Relaxed surfaces of CsLa2Ag3Te5 (Cmcm)

Miller indices refer to the conventional cell with roughly a = 4.7 Å, b = 16.3 Å, c = 19.2 Å. A slab's termination, or an adsorbate's site, needn't be the most stable one. Unless it was free, the lattice is the bulk crystal's, which may come from another functional.

A (010) slab (12 Ag, 4 Cs, 8 La and 20 Te atoms), relaxed in r2SCAN+rVV10:
44
Lattice="4.6747 0 0 0 19.1205 0 0 0 34.4076" pbc="T T F"
Cs 0 14.34 8.432
Te 2.337 11.996 10.11
Te 2.337 16.685 10.11
Ag 2.337 0.192 10.995
Ag 2.337 9.368 10.995
Te 0 1.417 11.745
Te 0 8.143 11.745
Ag 2.337 14.34 11.809
La 0 11.42 12.313
La 0 17.261 12.313
Te 2.337 4.78 13.009
Te 0 14.34 13.399
La 2.337 1.852 14.079
La 2.337 7.708 14.079
Ag 0 4.78 14.525
Te 2.337 10.92 14.51
Te 2.337 17.76 14.51
Ag 0 10.066 15.847
Ag 0 18.614 15.847
Te 0 2.312 16.236
Te 0 7.248 16.236
Cs 2.337 14.34 16.344
Cs 2.337 4.78 18.064
Te 0 11.873 18.172
Te 0 16.808 18.172
Ag 0 0.506 18.56
Ag 0 9.054 18.56
Te 2.337 1.36 19.897
Te 2.337 8.2 19.897
Ag 0 14.34 19.883
La 2.337 11.412 20.329
La 2.337 17.269 20.329
Te 0 4.78 21.009
Te 2.337 14.34 21.399
La 0 1.859 22.095
La 0 7.701 22.095
Ag 2.337 4.78 22.599
Te 0 10.977 22.663
Te 0 17.703 22.663
Ag 2.337 9.752 23.413
Ag 2.337 18.928 23.413
Te 2.337 2.436 24.298
Te 2.337 7.124 24.298
Cs 0 4.78 25.975

A (010) slab (12 Ag, 4 Cs, 8 La and 20 Te atoms), relaxed in r2SCAN+rVV10:
44
Lattice="4.6747 0 0 0 19.1205 0 0 0 30.6326" pbc="T T F"
Te 0 12.085 8.209
Te 0 16.595 8.209
Cs 2.337 4.78 8.362
Ag 0 0.064 9.102
Ag 0 9.497 9.102
Te 2.337 1.369 9.833
Te 2.337 8.192 9.833
Ag 0 14.34 9.972
La 2.337 11.558 10.302
La 2.337 17.123 10.302
Te 0 4.78 11.18
Te 2.337 14.34 11.616
La 0 1.756 12.195
La 0 7.805 12.195
Te 0 10.935 12.615
Te 0 17.745 12.615
Ag 2.337 4.78 12.727
Ag 2.337 10.087 13.937
Ag 2.337 18.594 13.937
Te 2.337 2.313 14.324
Te 2.337 7.248 14.324
Cs 0 14.34 14.471
Cs 0 4.78 16.161
Te 2.337 11.873 16.309
Te 2.337 16.808 16.309
Ag 2.337 0.527 16.695
Ag 2.337 9.034 16.695
Ag 2.337 14.34 17.906
Te 0 1.375 18.017
Te 0 8.185 18.017
La 0 11.316 18.437
La 0 17.365 18.437
Te 2.337 4.78 19.017
Te 0 14.34 19.453
La 2.337 1.997 20.331
La 2.337 7.563 20.331
Ag 0 4.78 20.661
Te 2.337 10.929 20.799
Te 2.337 17.752 20.799
Ag 0 9.624 21.531
Ag 0 19.057 21.531
Cs 2.337 14.34 22.27
Te 0 2.525 22.424
Te 0 7.035 22.424

A (001) slab (6 Ag, 2 Cs, 4 La and 10 Te atoms), relaxed in r2SCAN+rVV10 with the first 9 atoms held:
22
Lattice="4.6747 0 0 2.3374 8.0672 0 0 0 33.0359" pbc="T T F"
Ag 4.675 1.372 12.456
Ag 2.337 6.695 13.484
Te 4.675 5.35 14.352
La 2.337 3.094 14.765
Te 4.675 0.941 15.286
Ag 4.675 2.585 17.75
Te 2.337 4.112 17.75
Cs 4.675 7.121 17.75
Te 4.675 0.941 20.215
Te 4.675 4.047 7.97
Cs 2.337 1.001 8.254
Ag 2.337 5.168 8.653
Te 2.335 7.144 10.686
La 4.673 4.935 11.112
Te 2.338 2.705 11.586
La 2.337 3.058 20.738
Te 4.672 5.347 21.069
Ag 2.335 6.705 21.996
Ag 4.673 1.347 23.094
Te 2.336 2.759 23.959
La 4.671 5.037 24.135
Te 2.333 7.078 24.764

A (150) slab (24 Ag, 8 Cs, 16 La and 40 Te atoms), relaxed in r2SCAN+rVV10:
88
Lattice="14.2007 0 0 0 19.1205 0 0 0 25.9463" pbc="T T F"
Te 12.545 14.34 8.113
Cs 4.12 4.78 8.24
Te 7.017 2.385 8.442
Te 7.017 7.176 8.442
Te 9.912 10.934 8.512
Te 9.912 17.747 8.512
La 10.121 1.789 9.023
La 10.121 7.771 9.023
Te 13.269 1.357 9.107
Te 13.269 8.203 9.107
Ag 7.49 9.808 9.131
La 13.072 11.404 9.149
La 13.072 17.277 9.149
Ag 7.49 18.873 9.131
Ag 0.842 14.34 9.22
Te 10.773 4.78 9.403
Te 2.005 11.804 9.451
Te 2.005 16.877 9.451
Cs 5.041 14.34 9.621
Ag 7.994 4.78 9.827
Ag 1.228 0.341 10.372
Ag 1.228 9.219 10.372
Ag 11.562 14.34 10.738
Cs 0.099 4.78 10.784
Te 8.76 14.34 10.833
Te 3.164 2.291 11.091
Te 3.164 7.269 11.091
Te 6.126 10.978 11.215
Te 6.126 17.703 11.215
La 6.304 1.829 11.532
La 6.304 7.731 11.532
Ag 3.483 10.303 11.455
Ag 3.483 18.377 11.455
Ag 12.417 0.559 11.699
Ag 12.417 9.001 11.699
La 9.33 11.404 11.705
La 9.33 17.276 11.705
Te 9.589 1.353 12.049
Te 9.589 8.207 12.049
Te 12.466 11.869 12.207
Te 12.466 16.812 12.207
Te 6.854 4.78 12.428
Ag 4.03 4.78 12.5
Cs 1.292 14.34 12.687
Cs 10.533 4.78 13.259
Ag 7.795 14.34 13.446
Te 4.971 14.34 13.519
Te 13.56 2.308 13.74
Te 13.56 7.252 13.74
Te 2.236 10.914 13.897
Te 2.236 17.767 13.897
La 2.495 1.844 14.241
La 2.495 7.716 14.241
Ag 13.609 10.119 14.247
Ag 13.609 18.562 14.247
La 5.521 11.389 14.415
La 5.521 17.291 14.415
Ag 8.342 0.743 14.491
Ag 8.342 8.817 14.491
Te 5.699 1.418 14.731
Te 5.699 8.143 14.731
Te 8.661 11.852 14.855
Te 8.661 16.829 14.855
Te 3.065 4.78 15.113
Ag 0.263 4.78 15.208
Cs 11.726 14.34 15.163
Ag 10.597 9.901 15.574
Ag 10.597 18.779 15.574
Ag 3.831 14.34 16.119
Cs 6.784 4.78 16.325
Te 9.82 2.243 16.495
Te 9.82 7.317 16.495
Te 1.052 14.34 16.543
Ag 10.983 4.78 16.726
Ag 4.335 0.248 16.815
La 12.954 1.844 16.798
La 12.954 7.717 16.798
Ag 4.335 9.313 16.815
Te 12.757 10.918 16.839
Te 12.757 17.763 16.839
La 1.704 11.35 16.923
La 1.704 17.331 16.923
Te 1.913 1.374 17.434
Te 1.913 8.186 17.434
Te 4.808 11.945 17.505
Te 4.808 16.736 17.505
Cs 7.705 14.34 17.706
Te 13.481 4.78 17.834

A (130) slab (18 Ag, 6 Cs, 12 La and 30 Te atoms), relaxed in r2SCAN+rVV10 with the first 24 atoms held:
66
Lattice="10.6887 0 0 0 19.1205 0 0 0 26.8283" pbc="T T F"
Ag 3.44 4.78 11.582
Ag 7.159 14.34 11.718
Cs 0.67 14.34 12.271
Ag 8.075 0.514 12.514
Ag 8.075 9.046 12.514
Te 4.474 14.34 12.481
Te 8.4 11.876 12.797
Te 8.4 16.805 12.797
La 5.242 11.356 13.149
La 5.242 17.325 13.149
Te 5.526 1.382 13.395
Te 5.526 8.178 13.395
Te 2.006 10.942 13.433
Te 2.006 17.738 13.433
La 2.29 1.795 13.68
La 2.29 7.765 13.68
Te 9.821 2.316 14.031
Te 9.821 7.245 14.031
Te 3.059 4.78 14.348
Ag 10.146 10.074 14.314
Ag 10.146 18.607 14.314
Cs 6.863 4.78 14.557
Ag 0.373 4.78 15.11
Ag 4.093 14.34 15.246
Cs 3.652 14.34 8.705
Te 7.481 14.34 8.872
Te 0.702 11.815 9.089
Ag 10.2 14.34 9.061
Te 0.702 16.866 9.089
La 8.304 11.392 9.714
La 8.304 17.288 9.714
Te 8.41 1.341 9.774
Te 8.41 8.22 9.774
Te 5.115 10.958 9.877
Te 5.115 17.723 9.877
Ag 0.209 0.347 10.055
Ag 0.209 9.213 10.055
La 5.33 1.742 10.323
La 5.33 7.818 10.323
Te 5.968 4.78 10.45
Te 2.199 2.247 10.489
Te 2.199 7.314 10.489
Cs 9.877 4.78 10.803
Ag 2.609 10.315 10.755
Ag 2.609 18.366 10.755
Cs 8.344 14.34 16.026
Ag 4.924 0.755 16.073
Ag 4.924 8.806 16.073
Te 5.333 11.807 16.339
Te 5.333 16.874 16.339
Te 1.564 14.34 16.378
La 2.203 11.302 16.505
La 2.203 17.379 16.505
Ag 7.323 9.907 16.773
Ag 7.323 18.774 16.773
Te 2.418 1.398 16.951
Te 2.418 8.162 16.951
La 9.917 1.832 17.115
La 9.917 7.728 17.115
Te 9.811 10.901 17.054
Te 9.811 17.78 17.054
Te 6.83 2.255 17.739
Te 6.83 7.305 17.739
Ag 8.022 4.78 17.768
Te 0.051 4.78 17.956
Cs 3.88 4.78 18.123
